Monoclinic Hf3Sn5C4S2O2 from first principles

This crystal was derived from Zr4C2NO (R-3m; itself a constructed crystal) by replacing N by S, then replacing 37.5% of the Zr by Hf in an ordered pattern, then replacing Zr by Sn.

We optimised the atoms and lattice with plane-wave PBEsol in Quantum ESPRESSO, keeping the symmetry. For comparison we relaxed it with the machine-learned potential MACE-MPA-0.

Computing times, on virtual CPUs of a shared Intel Xeon server
Method | k-points | One run
PBEsol (Quantum ESPRESSO) | 9×5×3 | 5.3 min on 16 CPUs
r2SCAN (VASP) | 9×5×3 | not given
SCAN+rVV10 (VASP) | 9×5×3 | not given
MACE-MPA-0 | n/a | under 1 s on 1 CPU
One run is the wall time to compute the 16-atom cell from scratch, at fixed geometry with those k-points, plus any analysis of its bands, orbitals and charges, which differs between methods.

An atom moved by 1.2 Å as the cell relaxed, so its bonds may not be those that it was built with. The formation energy's elemental references include diamond-cubic C and the S8 molecule. The density of states is a broadened average over interpolated bands, and can be 20% or more from the value at the Fermi level itself.

The crystal is monoclinic (Pm). Its primitive cell in POSCAR format:
Hf3Sn5C4S2O2
1.0
3.4214 0 0
0 -6.1865 0.2528
0 2.5517 -12.1687
C S O Hf Sn
4 2 2 3 5
Direct
0 0.7318 0.2839
0.5 0.1729 0.2526
0 0.3019 0.7518
0.5 0.8208 0.7449
0.5 0.0146 0.5082
0 0.5088 0.5035
0 0.9043 0.0298
0.5 0.5967 0.9203
0 0.9387 0.6605
0 0.0827 0.3512
0 0.708 0.8675
0.5 0.4312 0.657
0.5 0.5767 0.347
0.5 0.1973 0.8711
0.5 0.7611 0.1271
0 0.2524 0.1235

Property | PBEsol | MACE-MPA-0
Formation energy (eV/atom) | −0.438 | −0.431
Volume per atom (Å³) | 15.96 | 17.51
Density of states within 0.4 eV of E_F (states/eV per atom) | 0.18 | n/a

It has no band gap in PBEsol.

At 0 K, MACE-MPA-0 finds almost no stiffness against one strain.